Relaxed structures from a DFT study of C at the asymmetric 61.9° grain boundary (1 -5 5)/(-7 -1 1) (Σ17) in fluorite CoSi2

They can include metastable forms and reference structures, such as a clean host or a free molecule. Learned potentials proposed many of the starting structures, and made any amorphous part.

A form of the boundary (C8Co78Si156), relaxed in r2SCAN:
242
Lattice="7.5173 0 0 1.8793 13.4211 -0.0103 -4.0013 5.0299 29.7775" pbc="T T T"
Si 3.756 1.355 0.219
Si 7.518 1.363 0.218
Co 5.633 2.688 0.449
Co 1.879 2.692 0.451
Si 3.755 4.001 0.639
Si 7.512 3.998 0.64
Si 3.757 6.562 0.968
Si 7.517 6.559 0.973
Co 1.876 7.861 1.104
Co 5.64 7.863 1.116
Si 3.759 9.194 1.224
Si 7.515 9.205 1.243
Si 3.771 11.845 1.55
Si 7.525 11.828 1.564
Co 1.888 13.136 1.816
Co 5.646 13.132 1.829
Si 1.887 1.018 2.02
Si 5.644 1.011 2.011
Si 1.876 3.699 2.488
Si 5.633 3.699 2.477
Co 3.754 5.062 2.793
Co 7.502 5.052 2.781
Si 1.857 6.394 2.893
Si 5.627 6.395 2.896
Si 1.869 9.001 3.067
Si 5.65 8.996 3.089
Co 3.775 10.308 3.23
Co 7.527 10.309 3.292
Si 1.953 11.592 3.442
Si 5.618 11.587 3.488
Si 0.025 0.681 3.899
Si 3.773 0.68 3.901
Co 1.896 1.96 4.093
Co 5.655 1.971 4.06
Si 0.012 3.228 4.198
Si 3.765 3.222 4.192
Si 3.707 6.277 4.72
Si 7.482 6.278 4.711
Si 3.678 8.765 4.781
Si 7.505 8.81 4.939
Co 1.816 7.61 5.02
Co 5.573 7.607 5.071
Si 7.615 11.551 5.067
Si 3.866 11.401 5.322
Co 1.957 12.603 5.75
Co 5.743 12.601 5.747
Si 3.811 13.918 5.833
Si 7.559 13.964 5.791
Si 1.851 3.227 5.992
Si 5.61 3.217 5.959
Co -0.041 4.473 6.036
Co 3.731 4.476 6.023
Si 1.842 5.742 6.377
Si 5.609 5.707 6.387
C 6.311 9.075 6.437
C 3.816 9.874 6.406
C 4.901 8.959 6.477
C 1.098 10.932 6.591
Si 2.074 9.376 6.746
Si 6.793 10.784 7.117
Co 5.612 7.694 7.69
Si 5.559 13.621 7.731
Si 1.794 13.652 7.705
Co 1.713 7.515 7.795
Si 5.555 1.957 7.945
Si 1.811 1.995 8.039
Si -0.051 3.927 8.222
Si 3.624 3.936 8.199
Co 1.611 11.494 8.385
Co 5.472 11.568 8.613
Si 5.537 5.769 8.85
Si 1.762 5.598 8.924
Si 3.648 7.473 9.016
Si -0.112 7.468 9.135
Co -0.1 1.826 9.239
Co 3.706 1.855 9.247
Si 1.744 9.286 9.375
Si 5.498 9.361 9.419
Co 5.553 3.587 9.703
Si 3.524 11.204 9.745
Si 7.365 11.21 9.835
Co -0.15 5.318 10.117
Co 3.691 5.321 10.075
Si 1.736 13.016 10.195
Si 5.506 13.086 10.255
Si 7.423 14.814 10.646
Si 3.657 14.893 10.631
Co -0.116 9.094 10.716
Co 3.602 9.065 10.681
Si -0.026 3.256 11.081
Si 3.575 3.269 11.079
Si 1.775 5.127 11.429
Si 5.521 5.213 11.485
Co 3.611 12.777 11.481
Co 7.393 12.76 11.514
Si -0.123 7.007 11.728
Si 3.637 7 11.7
Si 5.498 8.847 12.019
Si 1.752 8.834 12.054
Co 5.531 3.037 12.246
Co 1.774 3.002 12.362
Si -0.126 10.648 12.438
Si 3.629 10.652 12.392
Si 1.754 12.492 12.828
Si 5.497 12.489 12.814
Co 1.763 6.743 13.02
Co 5.511 6.787 13.051
Si 3.633 14.307 13.22
Si 7.396 14.337 13.206
Si -0.134 2.765 13.618
Si 3.673 2.758 13.618
Co 1.764 10.392 13.74
Co 5.502 10.385 13.733
Si 1.762 4.634 13.982
Si 5.519 4.641 13.964
Si -0.116 6.485 14.348
Si 3.634 6.476 14.346
Co 1.74 14.07 14.515
Co 5.529 14.058 14.512
Si 1.764 8.301 14.719
Si 5.518 8.315 14.747
Si -0.123 10.113 15.034
Si 3.632 10.127 15.063
Co -0.134 4.37 15.27
Co 3.655 4.359 15.267
Si 5.511 11.943 15.434
Si 1.761 11.952 15.436
Si -0.124 13.787 15.817
Si 3.633 13.794 15.799
Co -0.106 8.043 16.048
Co 3.631 8.036 16.042
Si 1.722 15.67 16.164
Si 5.529 15.663 16.163
Si -2.001 4.091 16.576
Si 1.762 4.121 16.561
Co -0.116 11.641 16.73
Co 3.632 11.685 16.762
Si -0.102 5.94 16.968
Si 3.641 5.936 16.954
Si 5.521 7.78 17.344
Si 1.766 7.776 17.389
Co 3.621 15.427 17.42
Co -0.136 15.391 17.536
Si 3.643 9.594 17.727
Si -0.103 9.581 17.762
Si 1.758 11.428 18.081
Si 5.518 11.421 18.053
Co -1.997 5.668 18.267
Co 1.784 5.651 18.3
Si -0.125 13.215 18.296
Si 3.62 13.301 18.352
Si 1.82 15.159 18.702
Si 5.422 15.172 18.701
Si -2.028 3.614 19.135
Co 5.512 9.334 19.065
Co 1.793 9.363 19.1
Si 1.738 3.535 19.15
Si -0.111 5.342 19.526
Si 3.66 5.412 19.586
Co 1.704 13.107 19.706
Co 5.545 13.11 19.664
Si -1.97 7.218 19.946
Si 1.871 7.225 20.037
Co -0.158 14.841 20.079
Si -0.103 9.067 20.363
Si 3.651 9.142 20.407
Co 1.689 16.574 20.534
Co 5.495 16.602 20.542
Si 5.507 10.96 20.646
Si 1.748 10.955 20.765
Si -0.142 12.659 20.931
Si 3.633 12.831 20.858
Co -0.077 6.86 21.168
Co 3.784 6.934 21.396
Si 1.771 14.492 21.583
Si 5.446 14.501 21.56
Si 3.584 16.433 21.742
Si -0.16 16.471 21.836
Co 3.683 10.913 21.986
Si -0.164 4.807 22.051
Si 3.601 4.776 22.077
Co -0.217 10.734 22.091
Si -1.398 7.644 22.665
Si 3.322 9.052 23.035
C 4.297 7.496 23.191
C -0.916 9.353 23.344
C 0.494 9.469 23.304
C 1.579 8.554 23.375
Si -0.214 12.721 23.394
Si 3.553 12.686 23.404
Co 5.436 13.955 23.745
Co 1.664 13.952 23.759
Si -0.215 15.211 23.823
Si 3.545 15.201 23.789
Si 1.584 4.511 23.949
Si -2.164 4.464 23.991
Co -0.347 5.827 24.034
Co 3.438 5.825 24.031
Si 1.529 7.027 24.46
Si -2.22 6.877 24.714
Co -0.178 10.822 24.71
Si -2.11 9.618 24.842
Co 3.579 10.818 24.762
Si 1.717 9.663 25
Si -2.087 12.15 25.07
Si 1.688 12.151 25.062
Si 1.63 15.206 25.59
Si 5.383 15.2 25.583
Co -0.259 16.457 25.721
Co 3.499 16.468 25.688
Si 1.622 17.748 25.88
Si 5.37 17.747 25.882
Si -0.223 6.841 26.294
Si 3.442 6.836 26.339
Co -2.131 8.119 26.49
Co 1.62 8.12 26.552
Si -0.255 9.432 26.692
Si 3.527 9.427 26.714
Si -0.232 12.033 26.886
Si 3.538 12.034 26.889
Co -2.107 13.376 27
Co 1.642 13.366 26.988
Si -0.238 14.729 27.304
Si 3.519 14.729 27.293
Si -0.249 17.417 27.77
Si 3.508 17.411 27.762
Co -0.251 5.296 27.953
Co 3.507 5.292 27.965
Si -2.13 6.6 28.217
Si 1.624 6.583 28.231
Si -2.12 9.223 28.538
Si 1.636 9.234 28.557
Co -0.245 10.565 28.665
Co 3.519 10.567 28.677
Si -2.122 11.869 28.809
Si 1.638 11.866 28.813
Si -2.117 14.431 29.141
Si 1.64 14.428 29.142
Co -0.238 15.74 29.332
Co 3.517 15.736 29.33
Si -2.123 17.065 29.564
Si 1.639 17.073 29.562

A form of the boundary (C8Co78Si156), relaxed in r2SCAN:
242
Lattice="7.5173 0 0.0005 1.8793 13.4211 0.0015 -3.5939 5.0384 29.8071" pbc="T T T"
Si 3.759 1.351 0.216
Si 7.521 1.355 0.216
Co 1.881 2.681 0.433
Co 5.637 2.683 0.45
Si 3.755 3.994 0.635
Si 7.518 3.993 0.625
Si 3.76 6.564 0.983
Si 7.526 6.56 0.966
Co 1.878 7.869 1.116
Co 5.648 7.862 1.092
Si 3.764 9.188 1.226
Si 7.518 9.21 1.268
Si 3.759 11.858 1.541
Si 7.52 11.824 1.592
Co 1.88 13.134 1.822
Co 5.639 13.13 1.831
Si 1.88 1.018 2.018
Si 5.637 1.01 2.011
Si 1.885 3.686 2.474
Si 5.642 3.711 2.471
Co 3.749 5.044 2.777
Co 7.535 5.042 2.761
Si 1.883 6.403 2.898
Si 5.639 6.375 2.867
Si 1.906 8.999 3.116
Si 5.649 8.987 3.089
Co 3.77 10.324 3.2
Co 7.524 10.306 3.328
Si 1.882 11.602 3.483
Si 5.616 11.584 3.496
Si -0.003 0.704 3.887
Si 3.756 0.689 3.894
Co 1.879 1.967 4.094
Co 5.63 1.982 4.051
Si -0.001 3.237 4.19
Si 3.756 3.235 4.193
Si 3.735 6.281 4.713
Si 7.54 6.273 4.683
Co 5.614 7.524 4.946
Si 3.775 8.792 4.871
Co 1.866 7.624 5.044
Si 7.537 8.806 4.977
Si 3.711 11.488 5.186
Si 7.495 11.465 5.203
Co 5.623 12.613 5.715
Co 1.854 12.692 5.722
Si 3.758 13.949 5.839
Si 7.489 13.961 5.767
Si 1.892 3.239 5.988
Si 5.654 3.225 5.953
Co 0.015 4.482 6.03
Co 3.777 4.479 6.031
C 6.245 8.83 6.247
C 3.621 10.008 6.279
Si 5.645 5.727 6.363
Si 1.89 5.766 6.384
Si 1.982 9.468 6.822
C 0.873 10.999 6.806
Si 5.273 10.159 6.986
Co 5.747 7.725 7.684
Si 1.963 13.693 7.702
Si 5.705 13.657 7.69
Co 1.897 7.543 7.817
Si 5.687 1.968 7.942
C 7.605 11.374 7.904
Si 1.939 2.028 8.051
Si 0.112 3.943 8.213
Si 3.785 3.948 8.211
Co 1.913 11.551 8.467
Co 5.911 11.569 8.488
Si 5.701 5.783 8.83
Si 1.94 5.617 8.928
Si 0.041 7.498 9.105
Si 3.827 7.492 9.064
Co 3.837 1.852 9.25
Co 0.032 1.851 9.253
Si 1.99 9.286 9.417
Si 5.715 9.348 9.43
Co 5.702 3.603 9.696
Si 3.858 11.245 9.772
Si 0.146 11.191 9.929
Co 0.015 5.342 10.093
Co 3.863 5.337 10.089
Si 1.983 13.058 10.226
Si 5.733 13.078 10.243
Si 3.828 14.913 10.639
Co 0.092 9.092 10.729
Co 3.852 9.095 10.714
Si 7.59 14.826 10.65
Si 0.145 3.285 11.082
Si 3.753 3.28 11.083
Si 1.945 5.147 11.429
Si 5.7 5.227 11.486
Co 3.857 12.804 11.5
Co 7.625 12.767 11.522
Si 0.074 7.013 11.73
Si 3.836 7.016 11.717
Si 1.974 8.85 12.066
Si 5.722 8.858 12.062
Co 5.709 3.052 12.249
Co 1.95 3.025 12.364
Si 3.847 10.679 12.417
Si 0.089 10.654 12.474
Si 1.986 12.517 12.84
Si 5.729 12.511 12.83
Co 1.958 6.755 13.025
Co 5.71 6.792 13.065
Si 3.85 14.332 13.233
Si 7.607 14.354 13.214
Si 0.051 2.784 13.626
Si 3.856 2.774 13.624
Co 1.978 10.412 13.753
Co 5.716 10.411 13.757
Si 1.956 4.648 13.993
Si 5.712 4.649 13.972
Si 0.083 6.494 14.353
Si 3.827 6.488 14.358
Co 1.955 14.093 14.528
Co 5.745 14.08 14.528
Si 1.964 8.316 14.724
Si 5.714 8.332 14.75
Si 0.091 10.131 15.057
Si 3.84 10.147 15.082
Co 0.059 4.383 15.279
Co 3.849 4.37 15.279
Si 1.978 11.974 15.449
Si 5.722 11.968 15.453
Si 0.093 13.813 15.834
Si 3.849 13.815 15.814
Co 0.089 8.052 16.05
Co 3.827 8.051 16.054
Si 1.949 15.689 16.183
Si 5.754 15.679 16.181
Si -1.803 4.109 16.593
Si 1.955 4.13 16.574
Co 0.094 11.671 16.742
Co 3.846 11.708 16.782
Si 3.819 5.946 16.967
Si 0.075 5.951 16.977
Si 5.716 7.809 17.333
Si 1.957 7.784 17.39
Co 3.854 15.438 17.443
Co 0.096 15.411 17.558
Si 0.083 9.604 17.745
Si 3.831 9.612 17.741
Si 1.969 11.447 18.09
Si 5.731 11.449 18.077
Co -1.82 5.696 18.285
Co 1.948 5.659 18.307
Si 0.105 13.235 18.32
Si 3.859 13.316 18.377
Si 2.051 15.182 18.724
Si 5.659 15.178 18.725
Co 1.953 9.367 19.092
Co 5.713 9.37 19.078
Si 1.976 3.549 19.168
Si -1.785 3.637 19.156
Si 0.072 5.384 19.564
Si 3.822 5.405 19.58
Co 1.942 13.126 19.718
Co 5.79 13.121 19.714
Si 5.658 7.272 19.877
Si 1.947 7.218 20.035
Co 0.103 14.86 20.11
Si 0.09 9.115 20.377
Si 3.815 9.176 20.39
Co 1.968 16.611 20.557
Co 5.773 16.612 20.554
Si 1.977 10.971 20.743
Si 5.764 10.965 20.701
Si 3.865 12.845 20.878
Si 0.104 12.68 20.977
Co -0.106 6.893 21.318
Co 3.891 6.912 21.34
Si 2.02 14.514 21.596
Si 5.692 14.52 21.594
Si 3.866 16.435 21.756
C -1.8 7.088 21.903
Si 0.117 16.495 21.865
Co 3.907 10.92 21.99
Si 0.099 4.805 22.117
Si 3.842 4.769 22.105
Co 0.057 10.738 22.122
Si 0.532 8.303 22.821
C 4.932 7.464 23.001
Si 3.823 8.995 22.984
Si 0.159 12.736 23.444
Si 3.915 12.697 23.423
C 2.184 8.455 23.527
C -0.44 9.632 23.56
Co 2.028 13.983 23.776
Co 5.79 13.981 23.777
Si 3.912 15.223 23.819
Si 0.151 15.237 23.854
Si -1.684 4.501 24.04
Si 2.047 4.514 23.968
Co 0.182 5.849 24.092
Co 3.951 5.771 24.084
Si -1.69 6.998 24.603
Si 2.094 6.975 24.621
Si -1.732 9.657 24.83
Co 3.939 10.839 24.763
Si 2.03 9.67 24.936
Co 0.191 10.939 24.861
Si -1.736 12.19 25.124
Si 2.07 12.182 25.094
Si 2.048 15.228 25.614
Si 5.805 15.226 25.617
Co 3.925 16.495 25.713
Co 0.174 16.481 25.755
Si 2.049 17.774 25.913
Si 5.807 17.759 25.92
Si 0.189 6.878 26.311
Si 3.923 6.86 26.323
Co -1.719 8.157 26.479
Co 2.035 8.139 26.606
Si 0.155 9.476 26.718
Si 3.899 9.463 26.691
Si 0.166 12.088 26.94
Si 3.922 12.06 26.909
Co -1.73 13.421 27.046
Co 2.055 13.418 27.03
Si 0.163 14.752 27.335
Si 3.919 14.776 27.333
Si 3.925 17.445 27.789
Si 0.168 17.453 27.796
Co 0.166 5.333 27.976
Co 3.925 5.328 27.985
Si -1.715 6.639 28.215
Si 2.046 6.605 28.266
Si -1.714 9.252 28.539
Si 2.041 9.274 28.581
Co 0.157 10.6 28.714
Co 3.927 10.593 28.691
Si -1.721 11.903 28.84
Si 2.044 11.899 28.823
Si -1.713 14.469 29.182
Si 2.05 14.469 29.172
Co 0.167 15.779 29.357
Co 3.924 15.781 29.374
Si -1.717 17.107 29.591
Si 2.046 17.111 29.591

A form of the boundary (C8Co78Si156), relaxed in r2SCAN:
242
Lattice="7.5173 0 -0.0031 1.8793 13.4211 -0.0022 -3.841 4.8625 29.8268" pbc="T T T"
Si 3.762 1.327 0.195
Si 7.521 1.31 0.19
Co 1.873 2.636 0.356
Co 5.648 2.642 0.383
Si 3.754 3.953 0.499
Si 7.52 3.973 0.554
Si 3.758 6.582 0.882
Si 7.522 6.582 0.9
Co 1.877 7.894 1.17
Co 5.641 7.885 1.194
Si 3.757 9.215 1.302
Si 7.519 9.226 1.346
Si 3.768 11.86 1.636
Si 7.529 11.812 1.702
Co 1.881 13.133 1.879
Co 5.652 13.138 1.851
Si 1.885 1.034 2.015
Si 5.642 1.03 2.016
Si 1.873 3.684 2.39
Si 5.65 3.695 2.402
Co 3.75 5.003 2.523
Co 7.524 5.061 2.631
Si 5.637 6.346 2.865
Si 1.869 6.371 2.863
Si 5.651 8.947 3.212
Si 1.899 8.972 3.204
Co 3.762 10.328 3.31
Co 7.516 10.26 3.457
Si 1.877 11.604 3.598
Si 5.635 11.614 3.568
Si 0.027 0.736 3.924
Si 3.771 0.759 3.875
Co 1.899 2.047 4.071
Co 5.649 2.043 4.058
Si 0.008 3.35 4.168
Si 3.766 3.397 4.201
Si 3.739 5.99 4.457
Si 7.516 6.109 4.669
Si 3.788 8.813 4.916
Co 5.536 7.419 5.096
Co 1.915 7.507 5.11
Si 7.521 8.717 5.111
Si 3.875 11.418 5.381
Si 7.46 11.377 5.422
Co 5.692 12.731 5.674
Si 7.57 13.954 5.75
Co 1.957 12.631 5.781
Si 3.789 13.978 5.815
Si 1.924 3.189 6.013
Si 5.567 3.175 5.995
Co -0.017 4.327 6.149
Co 3.741 4.558 6.197
C 6.245 8.797 6.429
Si 1.678 5.635 6.504
Si 5.774 5.587 6.476
C 3.996 9.906 6.518
Si 3.701 6.881 6.673
C 1.214 10.971 6.652
Si 2.219 9.468 6.945
C 5.314 9.605 7.171
Co 5.602 7.567 7.703
Si 5.655 13.534 7.711
Si 1.844 13.65 7.733
Co 1.88 7.474 7.852
Si 5.611 1.896 7.987
Si 1.868 1.942 8.088
Si 3.644 3.847 8.319
Si 0.043 3.866 8.33
Co 5.573 11.323 8.264
Co 1.775 11.478 8.372
Si 1.812 5.538 9.037
Si 5.627 5.698 8.972
Si -0.041 7.405 9.119
Si 3.721 7.37 9.196
Co 3.764 1.711 9.286
Co -0.04 1.776 9.315
Si 5.552 9.281 9.333
Si 1.819 9.278 9.412
Si 7.44 11.137 9.663
Si 3.707 11.156 9.708
Co 5.602 3.506 9.752
Co -0.09 5.269 10.21
Co 3.758 5.25 10.173
Si 1.834 12.944 10.199
Si 5.587 12.903 10.156
Co -0.08 9.049 10.672
Co 3.708 9.035 10.686
Si 7.483 14.722 10.675
Si 3.732 14.811 10.671
Si 0.045 3.196 11.142
Si 3.642 3.167 11.118
Co 7.459 12.63 11.45
Si 1.839 5.058 11.511
Co 3.726 12.678 11.46
Si 5.586 5.139 11.562
Si -0.06 6.971 11.769
Si 3.708 6.956 11.779
Si 1.818 8.771 12.036
Si 5.582 8.776 12.037
Co 5.598 2.952 12.29
Co 1.846 2.925 12.417
Si -0.052 10.561 12.429
Si 3.71 10.581 12.411
Si 1.833 12.405 12.795
Si 5.592 12.404 12.805
Co 1.827 6.7 13.066
Co 5.581 6.731 13.106
Si 3.714 14.207 13.215
Si 7.472 14.224 13.185
Si -0.067 2.694 13.662
Si 3.748 2.694 13.663
Co 1.835 10.306 13.734
Co 5.583 10.305 13.743
Si 1.831 4.574 14.035
Si 5.589 4.57 14.012
Si -0.045 6.418 14.391
Si 3.699 6.418 14.396
Co 1.816 13.973 14.506
Co 5.612 13.974 14.509
Si 1.84 8.237 14.768
Si 5.588 8.251 14.795
Si -0.044 10.029 15.034
Si 3.704 10.043 15.06
Co -0.068 4.307 15.32
Co 3.727 4.308 15.323
Si 1.845 11.862 15.433
Si 5.589 11.863 15.438
Si -0.045 13.71 15.817
Si 3.713 13.706 15.794
Co -0.039 7.975 16.086
Co 3.708 7.974 16.095
Si 1.795 15.586 16.166
Si 5.61 15.586 16.166
Si -1.928 4.057 16.644
Si 1.829 4.074 16.614
Co -0.038 11.549 16.723
Co 3.717 11.58 16.763
Si -0.048 5.877 17.023
Si 3.71 5.875 17.034
Si 1.834 7.699 17.418
Si 5.595 7.719 17.4
Co 3.697 15.355 17.412
Co -0.054 15.328 17.539
Si -0.039 9.504 17.792
Si 3.726 9.509 17.793
Si 1.836 11.325 18.049
Si 5.603 11.309 18.059
Si -0.043 13.141 18.267
Si 3.705 13.222 18.318
Co 1.817 5.602 18.369
Co -1.915 5.651 18.379
Si 1.902 15.113 18.711
Si 5.498 15.085 18.687
Co 1.836 9.245 19.143
Si 1.811 3.47 19.157
Si -1.94 3.558 19.154
Co 5.623 9.231 19.156
Si 3.709 5.337 19.629
Co 5.633 13.012 19.618
Si -0.044 5.377 19.673
Co 1.785 13.03 19.656
Si 1.837 7.124 20.121
Co -0.059 14.775 20.077
Si -1.897 7.143 20.166
Si 3.724 9.003 20.417
Si -0.008 9 20.496
Co 5.584 16.505 20.514
Co 1.78 16.569 20.543
Si 1.822 10.911 20.632
Si 5.585 10.875 20.71
Si 3.732 12.742 20.792
Si -0.083 12.583 20.856
Co 3.769 6.802 21.457
Si 1.899 14.434 21.509
Si 5.5 14.414 21.499
Co -0.03 6.957 21.565
Si 3.676 16.338 21.741
Si -0.068 16.385 21.842
Co 3.663 10.806 21.977
Si 3.699 4.63 22.096
Si -0.112 4.746 22.117
Co -0.059 10.713 22.126
C 0.229 8.675 22.657
Si 3.325 8.813 22.884
C 4.33 7.309 23.176
Si 1.843 11.399 23.156
C 1.548 8.374 23.311
Si 3.866 12.645 23.325
C -0.701 9.483 23.4
Si -0.231 12.693 23.352
Co 1.803 13.722 23.632
Co 5.56 13.953 23.679
Si -0.023 15.105 23.834
Si 3.62 15.092 23.816
Si 1.755 4.303 24.014
Co 3.586 5.649 24.048
Si -2.027 4.326 24.079
Co -0.148 5.55 24.155
Si -1.916 6.904 24.407
Si 1.668 6.862 24.448
Si -1.977 9.564 24.718
Co 3.629 10.773 24.719
Co 0.007 10.861 24.733
Si 1.756 9.468 24.913
Si -1.973 12.171 25.16
Si 1.804 12.29 25.372
Si 1.777 14.883 25.628
Si 5.535 14.931 25.661
Co -0.106 16.238 25.77
Co 3.645 16.233 25.757
Si 5.516 17.545 25.905
Si 1.773 17.522 25.954
Si 3.666 6.676 26.231
Si -0.092 6.666 26.261
Co -1.972 8.021 26.371
Co 1.781 7.952 26.519
Si -0.107 9.333 26.617
Si 3.644 9.308 26.625
Si -0.094 11.935 26.964
Si 3.675 11.909 26.966
Co -1.981 13.219 27.197
Co 1.793 13.277 27.306
Si -0.107 14.585 27.427
Si 3.671 14.597 27.438
Si 3.658 17.247 27.814
Si -0.099 17.25 27.813
Co 3.663 5.147 27.95
Co -0.109 5.143 27.978
Si -1.985 6.468 28.127
Si 1.776 6.421 28.193
Si -1.975 9.055 28.483
Si 1.786 9.066 28.527
Co -0.098 10.395 28.635
Co 3.666 10.387 28.658
Si -1.979 11.698 28.929
Si 1.786 11.699 28.947
Si -1.976 14.308 29.274
Si 1.79 14.328 29.33
Co -0.104 15.639 29.445
Co 3.671 15.644 29.473
Si -1.977 16.97 29.639
Si 1.781 16.953 29.634
